Relaxed structures: amorphous Si77B12Al11 oxynitride with 42% N

A learned potential made each cell by melting and quenching, and DFT then relaxed it at 0 K.

A cell of the glass, with its volume free (Al4B5N25O34Si29), relaxed in r2SCAN+rVV10:
97
Lattice="10.5 0 0 0 10.5 0 0 0 10.5" pbc="T T T"
O 1.749 2.745 0.003
Al 9.897 6.81 0.009
N 0.691 5.368 0.146
O 6.191 8.445 0.209
N 5.555 4.832 0.335
Si 0.88 9.52 0.275
O 2.126 0.112 0.396
B 4.154 5.308 0.413
Si 8.592 2.619 0.454
Si 7.219 5.18 0.585
N 8.126 6.612 0.769
O 10.42 8.262 1
N 3.029 4.626 1.143
B 1.741 5.482 1.121
Si 7.222 7.953 1.347
Si 2.642 2.883 1.418
N 8 3.916 1.404
O 3.142 8.378 1.433
N 8.212 9.344 1.707
O 6.173 0.752 1.815
N 9.071 1.75 1.976
O 3.816 1.921 2.039
O 0.298 10.262 1.979
O 1.572 6.414 2.103
Si 7.692 0.344 2.243
O 1.354 2.357 2.394
Si 9.735 8.892 2.407
Si 0.175 1.29 2.621
B 3.83 8.426 2.607
O 6.467 7.43 2.721
Si 4.769 0.755 2.776
Si 8.571 3.325 2.874
N 4.341 9.612 3.174
O 9.904 4.11 3.35
N 3.927 7.083 3.291
Si 2.36 6.479 3.547
O 5.708 5.006 3.572
Si 5.478 6.622 3.743
O 7.841 0.313 3.857
N 9.733 8.262 3.857
N 7.399 2.893 3.999
O 1.94 4.985 4.098
O 10.397 1.101 4.202
N 5.283 1.094 4.367
Si 0.412 4.633 4.566
O 1.7 7.531 4.579
Si 6.913 1.378 4.662
Si 6.517 4.177 4.701
Al 4.948 9.801 4.982
Si 0.134 7.591 5.055
O 7.705 5.08 5.252
N 10.21 5.925 5.426
O 5.68 6.808 5.356
O 2.046 1.013 5.579
Si 0.588 1.649 5.558
N 0.5 3.33 5.617
O 5.616 3.617 5.915
N 6.424 9.202 6
O 3.705 9.667 6.201
Si 8.762 5.64 6.308
N 7.029 1.339 6.387
O 0.035 8.304 6.538
Si 6.403 7.61 6.585
Si 3.085 0.52 6.724
Si 5.66 2.292 6.839
N 8.06 7.077 6.88
O 4.197 1.665 6.984
Si 7.143 10.26 7.116
N 10.389 1.568 7.196
Si 0.025 3.359 7.231
N 9.135 4.363 7.501
Si 9.24 8.164 7.544
O 8.646 9.689 7.513
O 4.82 5.238 8.085
N 5.551 7.529 8.147
N 2.236 0.444 8.245
O 1.179 3.873 8.253
Si 0.586 0.591 8.366
O 5.998 2.709 8.41
N 6.314 10.282 8.602
B 4.726 6.458 8.692
B 8.762 4.115 8.843
O 9.662 7.546 8.957
Al 5.818 4.302 9.079
Si 5.61 8.887 9.225
O 7.59 4.666 9.398
Al 6.015 1.274 9.568
N 3.999 9.231 9.571
Si 3.234 0.221 9.691
N 9.613 3.272 9.723
O 10.432 10.406 9.662
Si 0.77 3.876 9.834
O 1.622 8.301 9.911
O 4.316 1.372 9.969
N 3.906 6.497 9.991
O 7.52 1.672 10.306
Si 3.168 7.99 10.358

A cell of the glass, with its volume free (Al4B4N24O34Si29), relaxed in r2SCAN+rVV10:
95
Lattice="10.1319 0 0 0 10.1319 0 0 0 10.1319" pbc="T T T"
O 4.747 4.751 0.08
Si 1.558 8.036 0.206
N 6.667 1.618 0.325
N 0.251 9.309 0.34
O 1.686 4.488 0.449
Si 7.766 2.979 0.473
B 4.035 9.972 0.525
O 6.749 6.926 0.644
N 2.941 9.079 0.698
O 6.811 4.032 1.267
O 9.055 2.748 1.377
Si 5.174 4.22 1.549
O 4.878 0.018 1.627
N 1.913 7.038 1.618
Si 5.772 1.355 1.729
O 4.513 7.241 1.71
Si 1.853 5.321 1.786
O 9.567 7.4 1.908
Si 6.003 6.868 2.043
Si 9.732 8.998 1.974
N 4.665 2.653 2.069
Si 3.195 8.085 2.097
O 3.465 4.919 2.211
N 0.505 4.831 2.749
O 2.221 1.443 2.799
O 6.765 1.286 2.989
Al 9.573 3.213 2.996
N 5.678 5.302 2.99
O 8.387 9.339 2.956
O 0.743 9.489 3.009
Si 9.792 6.263 3.051
Si 3.484 2.302 3.222
O 8.178 5.988 3.224
O 6.282 7.877 3.342
O 3.503 8.812 3.513
Si 1.121 0.705 3.805
Si 4.03 5.179 3.837
O 10.113 1.808 3.893
Si 7.22 4.885 3.915
O 2.987 3.667 4.073
O 2.951 6.391 4.1
N 8.113 3.516 4.154
Si 7.508 8.693 4.162
B 6.56 1.069 4.284
O 0.4 6.97 4.35
O 4.124 1.45 4.454
Al 4.855 8.511 4.522
N 6.269 9.812 4.857
Si 1.724 6.576 5.208
N 1.781 0.262 5.361
N 6.729 1.898 5.436
B 7.876 2.823 5.421
O 6.892 5.402 5.437
N 4.487 4.793 5.506
N 8.032 7.814 5.471
Si 3.17 1.148 5.767
Si 2.963 4.05 5.78
O 4.979 7.394 5.806
O 1.699 5.064 5.897
Si 5.989 0.644 6.349
B 9.224 7.843 6.34
O 2.745 2.593 6.394
Si 7.744 6.375 6.443
N 2.063 7.707 6.431
O 8.649 2.952 6.539
N 4.324 0.34 6.725
Si 5.155 6.012 6.656
Si 1.249 9.297 6.652
N 9.71 9.113 6.781
N 9.371 6.499 6.897
N 6.596 6.276 7.724
O 6.707 0.648 7.846
N 3.875 5.628 7.82
Si 2.803 7.045 7.934
Si 9.191 2.796 8.084
Al 8.515 9.789 8.083
N 1.876 10.023 8.138
Si 3.593 9.824 8.191
O 5.349 2.974 8.332
O 3.891 8.228 8.304
N 0.325 3.892 8.407
Al 10.124 5.804 8.474
N 9.462 1.14 8.563
O 2.978 3.276 8.839
Si 4.265 4.204 8.779
O 7.69 8.492 8.866
Si 5.753 1.528 9.032
O 7.96 3.324 9.039
N 1.479 6.964 9
Si 7.424 6.929 9.232
Si 0.708 0.533 9.378
N 4.405 0.515 9.422
Si 1.501 3.341 9.476
O 8.754 6.079 9.51
O 1.368 1.831 10.102

A cell of the glass, with its volume free (Al4B5N25O34Si29), relaxed in r2SCAN+rVV10:
97
Lattice="10.448 0 0 0 10.448 0 0 0 10.448" pbc="T T T"
O 1.98 6.6 0.15
O 3.332 8.722 0.242
O 4.784 6.537 0.337
Si 0.88 5.453 0.518
Si 6.306 7.171 0.524
O 2.768 2.786 0.648
N 5.975 9.002 0.589
N 9.631 5.871 0.685
Si 3.336 7.196 0.786
N 7.956 2.016 1.272
N 10.339 0.035 1.395
B 6.619 2.222 1.711
O 5.736 3.254 1.719
N 7.07 6.407 1.885
O 1.282 5.055 2.037
O 2.468 0.678 2.148
Si 2.213 2.3 2.066
Si 8.821 6.248 2.146
Si 6.017 9.715 2.098
Al 9.602 1.602 2.154
O 0.631 2.537 2.17
O 5.965 1.024 2.421
O 3.396 6.985 2.39
O 1.478 8.54 2.374
Si 1.17 10.123 2.455
O 9.193 7.645 2.942
O 4.701 9.321 2.9
O 7.36 9.397 2.878
Si 4.827 3.808 3.026
B 6.296 6.248 3.15
O 9.412 5.167 3.227
N 3.175 3.226 3.258
O 5.26 5.332 3.268
Si 2.359 7.673 3.433
Si 0.572 5.2 3.508
Si 7.994 8.246 3.853
N 9.323 1.717 4.032
B 4.018 9.706 4.033
O 0.853 10.421 4.002
Si 5.584 1.373 4.086
O 5.554 2.977 4.228
N 6.73 7.057 4.246
N 1.509 6.461 4.3
B 8.176 1.361 4.503
O 0.846 3.915 4.467
N 4.294 0.52 4.633
N 3.088 8.772 4.553
Si 2.372 3.461 4.819
N 6.962 1.028 4.991
Al 0.384 1.217 5.032
O 8.444 9.172 5.112
O 3.03 4.658 5.712
N 2.024 2.079 5.827
N 8.698 6.359 5.838
Si 2.161 6.055 5.874
Si 7.07 6.535 5.877
Si 2.652 8.758 6.217
Al 3.674 1.061 6.261
O 1.024 8.83 6.341
O 3.102 7.212 6.542
Si 6.804 1.354 6.69
Si 8.057 9.079 6.692
O 6.789 8.071 6.753
N 10.425 0.975 6.942
O 7.979 2.504 6.887
O 6.056 5.819 6.92
N 0.863 5.909 6.922
Si 9.747 6.76 7.021
N 5.224 1.651 7.17
B 1.27 2.083 7.184
N 3.016 10.086 7.187
O 7.55 0.039 7.318
O 0.173 3.338 7.361
N 9.391 8.504 7.539
Si 0.236 9.636 7.527
Si 9.38 2.238 7.638
Si 0.426 4.875 8.193
Al 6.08 7.11 8.155
N 2.036 1.916 8.426
N 9.546 5.875 8.522
Si 2.489 0.238 8.723
O 4.968 8.341 8.658
Si 4.98 1.795 8.872
O 4.172 3.211 9.135
N 0.932 9.899 9.095
O 9.071 2.437 9.206
N 4.065 0.439 9.541
O 6.476 1.706 9.549
Si 2.558 3.142 9.544
N 1.305 4.372 9.579
N 7.242 6.894 9.603
O 8.657 0.074 9.836
Si 8.936 6.773 9.812
Si 4.656 9.292 9.912
Si 8.01 1.537 10.086
O 9.612 8.21 10.259
Si 10.048 9.763 10.337

A cell of the glass, with its volume free (Al5B4N25O34Si29), relaxed in r2SCAN+rVV10:
97
Lattice="10.6594 0 0 0 10.6594 0 0 0 10.6594" pbc="T T T"
O 3.153 10.194 0.149
O 8.829 8.067 0.177
N 6.854 2.231 0.286
Si 0.227 2.505 0.342
N 8.974 0.112 0.368
N 3.727 2.329 0.429
Si 10.35 7.607 0.428
N 0.642 8.997 0.49
O 1.156 3.791 0.552
N 1.053 1.075 0.673
N 2.914 7.471 0.789
O 6.689 9.381 0.802
Si 2.745 0.912 0.891
Si 8.285 1.557 1.036
Al 2.783 3.941 1.115
Si 10.605 10.448 1.09
O 9.535 2.582 1.234
B 9.232 5.463 1.227
Al 5.44 2.656 1.538
O 10.095 6.48 1.583
O 8.242 5.028 2.062
O 6.597 7.061 2.099
Si 6.218 8.635 2.144
O 4.632 8.805 2.236
Si 3.405 7.767 2.425
O 2.804 0.649 2.507
O 5.319 1.202 2.459
O 7.927 1.341 2.608
N 5.637 4.31 2.559
Si 6.861 5.546 2.688
N 10.425 10.273 2.722
N 2.907 4.065 2.935
O 0.117 4.724 3.314
O 2.418 8.757 3.352
O 6.629 9.592 3.426
Si 4.319 4.833 3.494
N 3.924 6.544 3.596
Si 5.739 0.287 3.687
Si 2.671 10.313 3.753
Si 1.611 4.385 3.943
Si 10.571 0.102 4.203
Si 8.085 1.611 4.169
O 6.92 5.822 4.275
N 8.556 3.18 4.596
Si 10.081 3.952 4.567
N 4.249 10.584 4.592
O 6.574 1.265 4.726
N 0.944 3.065 4.841
N 1.478 0.294 4.896
N 9.221 0.629 5.042
O 1.86 5.627 5.018
Si 3.322 6.337 5.229
O 4.235 4.757 5.332
B 4.002 0.973 5.389
Si 1.667 1.834 5.757
Si 7.002 6.072 5.84
N 9.705 4.901 5.949
N 3.436 2.02 5.973
O 8.241 7.101 6.092
Si 8.455 3.712 6.266
O 5.714 6.759 6.438
N 3.272 7.43 6.506
O 7.092 4.558 6.554
Si 8.965 0.649 6.764
Si 9.558 6.415 6.756
O 7.407 0.235 7.003
Al 4.165 3.459 6.953
N 0.122 7.631 6.975
O 0.992 1.855 7.226
N 9.041 2.405 7.244
B 10.322 8.923 7.188
O 5.392 9.175 7.346
Si 4.756 7.662 7.381
N 9.981 10.15 7.406
Al 1.849 7.471 7.725
Si 10.56 2.751 8.051
Si 6.548 10.031 8.057
N 2.883 3.73 8.219
O 8.973 5.947 8.224
N 0.428 4.381 8.406
B 1.838 4.684 8.414
N 5.281 3.067 8.549
O 2.247 5.993 8.659
O 4.719 7.136 8.888
O 5.865 0.483 9.034
O 2.285 8.57 8.987
O 7.554 9.228 9.008
Si 10.053 5.447 9.313
Si 6.12 1.982 9.475
O 10.297 2.213 9.519
Si 3.928 3.522 9.574
O 0.212 6.754 9.806
Al 3.552 6.453 9.992
N 3.903 4.818 10.638
O 9.253 4.903 10.613
Si 2.265 8.839 10.58
Si 8.026 9.415 10.553

A cell of the glass, with its volume free (Al4B5N25O36Si30), relaxed in r2SCAN+rVV10:
100
Lattice="10.5191 0 0 0 10.5191 0 0 0 10.5191" pbc="T T T"
O 9.937 2.169 0.124
Si 9.459 3.784 0.216
Si 6.457 4.601 0.321
Si 6.04 9.086 0.35
N 2.662 3.82 0.527
O 2.715 9.214 0.563
B 0.318 5.252 0.733
Si 2.67 5.602 0.735
O 9.261 7.17 0.677
Si 5.083 1.607 0.843
N 5.471 3.302 0.768
Si 1.347 9.98 0.769
N 6.121 0.201 1.073
N 1.187 6.283 1.243
O 8.818 0.425 1.474
O 0.367 8.966 1.534
Si 3.976 3.703 1.626
O 6.487 5.557 1.641
O 6.053 8.125 1.635
N 1.225 0.878 1.716
N 10.127 4.403 1.656
Si 10.505 7.436 1.682
Si 10.123 1.343 1.75
N 3.673 5.298 2.149
Si 7.417 0.249 2.307
N 4.215 2.141 2.479
Si 6.183 6.835 2.6
Al 2.331 1.605 3.01
N 9.779 2.318 3.103
O 1.77 3.264 3.126
Si 0.239 3.76 3.132
N 7.088 1.687 3.243
N 10.034 7.341 3.337
N 7.827 9.585 3.463
O 7.453 6.898 3.591
Si 5.494 2.011 3.737
Si 3.597 5.963 3.703
O 4.93 6.891 3.654
Si 8.541 8.064 3.771
N 2.156 6.834 4.14
Si 8.521 1.998 4.221
O 2.536 0.681 4.407
N 0.069 4.781 4.533
Si 0.441 6.457 4.487
O 4.97 0.861 4.663
O 5.573 3.394 4.816
O 3.704 4.872 4.883
B 2.497 7.92 4.934
B 7.95 9.994 4.988
N 8.31 3.378 5.216
N 8.836 0.66 5.264
B 4.069 3.672 5.329
O 8.708 8.578 5.369
Si 3.577 0.923 5.665
N 2.755 8.858 5.74
Si 9.881 3.846 5.848
O 6.79 9.957 5.756
N 3.42 2.681 5.992
O 0.086 7.106 5.963
N 0.253 2.409 6.119
Si 6.856 3.454 6.077
Si 10.012 0.877 6.5
Si 9.813 8.381 6.638
N 0.228 9.78 6.705
Si 6.112 0.461 6.812
O 6.549 2.045 6.816
O 4.536 0.273 6.896
O 2.273 0.675 6.86
Al 1.875 2.425 7.005
Si 1.939 9.587 7.004
N 6.965 4.836 7.078
N 9.608 4.798 7.265
O 4.446 5.84 7.464
O 1.775 5.208 7.727
B 8.281 5.202 7.652
O 6.231 7.563 7.714
O 8.666 8.499 7.883
Si 5.995 5.957 8.025
O 9.602 1.195 8.117
O 6.697 10.349 8.211
Si 0.278 5.526 8.333
Si 7.067 8.8 8.301
O 2.363 8.892 8.361
Si 3.272 5.34 8.458
O 0.018 7.12 8.566
O 3.677 3.751 8.678
O 8.105 6.079 8.693
N 1.519 2.285 8.855
Si 0.193 1.348 9.286
Al 9.009 7.401 9.49
O 5.875 5.457 9.596
Si 2.883 2.766 9.72
Al 3.26 8.293 9.689
N 3.151 6.374 9.824
O 4.927 8.827 9.786
N 10.51 4.824 9.889
O 7.409 8.608 9.937
O 0.515 10.423 9.923
O 3.851 1.5 10.281
O 7.892 3.898 10.494

A cell of the glass, with its volume free (Al4B5N25O34Si29), relaxed in r2SCAN+rVV10:
97
Lattice="10.3634 0 0 0 10.3634 0 0 0 10.3634" pbc="T T T"
O 8.12 0.407 0.123
Si 5.01 9.899 0.146
Si 0.715 1.771 0.346
O 1.753 0.229 0.509
Si 5.126 2.293 0.705
Si 7.459 7.929 0.718
O 6.081 8.885 0.89
N 7.336 6.212 0.965
O 6.759 2.443 1.071
Si 1.791 5.551 1.115
N 4.354 0.789 1.188
Si 8.067 1.496 1.311
N 9.635 2.214 1.285
O 1.942 2.329 1.341
O 1.068 6.953 1.382
Si 0.058 8.246 1.393
O 0.684 4.5 1.641
Si 4.706 5.034 1.643
Si 2.759 0.945 1.733
N 8.741 8.443 1.664
O 4.547 3.41 1.771
O 3.191 5.573 1.938
B 7.277 5.402 2.225
Si 9.921 3.59 2.309
N 8.409 4.506 2.713
O 7.696 0.718 2.763
N 5.894 5.466 2.767
N 0.435 9.064 2.805
N 2.359 0.398 3.311
Al 9.057 9.418 3.324
O 3.065 8.276 3.579
O 5.203 1.676 3.79
Si 1.736 9.18 3.789
N 10.104 2.947 3.936
O 3.061 2.609 3.956
Si 6.741 1.303 4.06
B 4.405 2.759 4.175
Si 8.599 3.714 4.247
B 2.419 1.439 4.269
O 5.596 8.369 4.254
Al 5.168 5.578 4.437
O 8.312 8.339 4.479
O 7.413 2.684 4.56
O 9.534 0.312 4.712
Si 4.076 8.259 4.867
N 4.815 3.886 4.965
O 6.783 6.258 5.124
Si 6.919 7.974 5.086
O 6.931 0.246 5.229
Si 0.08 1.69 5.157
O 1.237 8.674 5.38
N 1.705 1.284 5.526
O 8.776 4.685 5.499
N 4.004 6.649 5.467
O 3.746 9.48 5.871
Al 8.382 0.51 6.192
Si 7.556 5.357 6.263
N 9.527 1.944 6.564
Si 5.025 3.764 6.611
Al 2.611 0.17 6.705
O 6.768 8.102 6.675
O 6.485 4.406 6.939
Si 1.011 8.068 6.865
Si 3.366 6.226 6.967
O 5.136 2.219 7.089
N 1.601 6.446 7.248
O 8.304 6.115 7.436
O 9.887 8.248 7.467
N 3.894 4.695 7.579
O 1.788 9.268 7.839
N 7.771 10.257 7.804
O 3.888 7.251 8.114
Si 7.06 8.763 8.1
O 3.267 0.834 8.165
Si 9.745 2.443 8.152
O 10.013 4.195 8.276
Si 4.567 1.683 8.513
Si 1.007 5.551 8.646
O 8.191 2.36 8.764
Si 8.786 5.317 8.757
O 5.561 8.765 8.764
B 4.285 8.269 8.859
Si 7.467 0.931 9.074
N 0.566 1.785 9.094
Si 9.631 7.955 9.078
Si 3.906 4.556 9.319
O 7.419 4.792 9.422
N 10.018 6.296 9.378
N 7.952 8.045 9.375
N 5.756 0.854 9.481
N 4.343 2.937 9.627
Si 1.907 9.453 9.6
N 2.245 5.147 9.783
N 3.567 9.003 9.877
N 0.411 8.758 10.052
N 5.127 5.375 10.335
B 6.589 5.47 10.302
